Relaxed structures: Fm-3m Pt(100) on Pm-3m CoAl(100)

1 cell of Pt(100) on 1 of CoAl(100), with [01-1] along [010]; the film is strained by +1.2% and +1.2% in the plane and −2.0% along its normal. The learned potential PET-MAD placed the film on the substrate, for up to three pairs of terminations. DFT then relaxed up to 6 Å on each side of the interface, with the rest of the substrate held and the rest of the film rigid, and the same atoms of each slab alone.

The interface (Al5Co5Pt6), relaxed in r2SCAN+rVV10:
16
Lattice="2.8165 0 0 0 2.8165 0 0 0 38.4" pbc="T T F"
Co 2.816 0.001 7.312
Al 1.408 1.41 8.573
Co 0 0 10.022
Al 1.408 1.409 11.407
Co 0 0 12.807
Al 1.408 1.408 14.215
Co 0 0 15.616
Al 1.408 1.408 17.039
Co 2.816 0 18.439
Al 1.408 1.408 19.877
Pt 2.816 0 21.45
Pt 1.406 1.409 23.529
Pt 2.813 0.001 25.441
Pt 1.405 1.409 27.337
Pt 2.815 0 29.259
Pt 1.408 1.411 31.133

The strained slab of Fm-3m Pt(100) alone (Pt6), relaxed in r2SCAN+rVV10:
6
Lattice="2.8165 0 0 0 2.8165 0 0 0 23.04" pbc="T T F"
Pt 2.813 0.001 6.782
Pt 1.405 1.41 8.669
Pt 2.812 0.001 10.578
Pt 1.403 1.409 12.48
Pt 2.813 0 14.402
Pt 1.406 1.411 16.276

The interface (Al5Co5Pt6), relaxed in r2SCAN+rVV10:
16
Lattice="2.8165 0 0 0 2.8165 0 0 0 38.4" pbc="T T F"
Al 1.407 1.409 7.299
Co 2.816 2.816 8.622
Al 1.408 1.408 10.076
Co 0.001 0 11.467
Al 1.408 1.408 12.869
Co 0 0 14.277
Al 1.408 1.408 15.689
Co 0 2.815 17.075
Al 1.409 1.406 18.506
Co 0.001 2.814 19.866
Pt 1.409 1.404 21.565
Pt 0.001 2.811 23.505
Pt 1.41 1.401 25.409
Pt 0.002 2.809 27.306
Pt 1.411 1.4 29.229
Pt 0.004 2.81 31.103
